Relaxed surfaces of Pt2SbBi (P-6m2)

Miller indices refer to the conventional cell with roughly a = 4.3 Å, c = 5.5 Å. A slab's termination, or an adsorbate's site, needn't be the most stable one. Unless it was free, the lattice is the bulk crystal's, which may come from another functional.

A (11-20) slab with H added as an adsorbate (Bi8HPt16Sb8), relaxed in RPBE with the first 16 atoms held:
33
Lattice="5.6095 7.5488 0 -5.6095 7.5488 0 0 0 20.9975" pbc="T T F"
Bi -2.805 9.968 5.869
Bi 2.805 9.968 5.869
Sb 0 5.244 6.024
Sb 0 12.792 6.024
Pt -4.217 7.568 6.355
Pt -1.393 7.568 6.355
Pt 1.393 7.568 6.355
Pt 4.217 7.568 6.355
Pt -1.372 3.73 7.996
Pt 1.372 3.73 7.996
Pt -1.372 11.278 7.996
Pt 1.372 11.278 7.996
Sb 0 1.293 8.251
Bi -2.805 6.194 8.297
Bi 2.805 6.194 8.297
Sb 0 8.842 8.251
Bi -2.805 9.936 10.167
Bi 2.805 9.975 10.178
Sb 0.032 5.041 10.269
Sb -0.032 12.59 10.269
Pt -4.241 7.471 10.545
Pt -1.369 7.471 10.545
Pt 1.37 7.518 10.486
Pt 4.24 7.518 10.486
Pt -1.374 3.738 12.144
Pt 1.374 11.287 12.144
Pt 1.386 3.689 12.247
Pt -1.386 11.238 12.247
Sb -0.041 1.373 12.54
Sb 0.041 8.922 12.54
Bi -2.805 6.121 12.641
Bi 2.805 6.194 12.584
H -2.805 10.705 13.17

A (11-20) slab with H added as an adsorbate (Bi8HPt16Sb8), relaxed in RPBE with the first 16 atoms held:
33
Lattice="5.6095 7.5488 0 -5.6095 7.5488 0 0 0 20.9975" pbc="T T F"
Bi -2.805 9.968 5.869
Bi 2.805 9.968 5.869
Sb 0 5.244 6.024
Sb 0 12.792 6.024
Pt -4.217 7.568 6.355
Pt -1.393 7.568 6.355
Pt 1.393 7.568 6.355
Pt 4.217 7.568 6.355
Pt -1.372 3.73 7.996
Pt 1.372 3.73 7.996
Pt -1.372 11.278 7.996
Pt 1.372 11.278 7.996
Sb 0 1.293 8.251
Bi -2.805 6.194 8.297
Bi 2.805 6.194 8.297
Sb 0 8.842 8.251
Bi -2.813 9.975 10.175
Bi 2.813 9.975 10.175
Sb 0 12.562 10.244
Sb 0 5.124 10.281
Pt -4.226 7.43 10.517
Pt 4.226 7.43 10.517
Pt -1.374 7.54 10.516
Pt 1.374 7.54 10.516
Pt -1.402 11.292 12.148
Pt 1.402 11.292 12.148
Pt -1.392 3.82 12.173
Pt 1.392 3.82 12.173
Sb 0 1.471 12.318
Sb 0 9.003 12.507
Bi -2.778 6.158 12.637
Bi 2.778 6.158 12.637
H 0 0.743 13.901
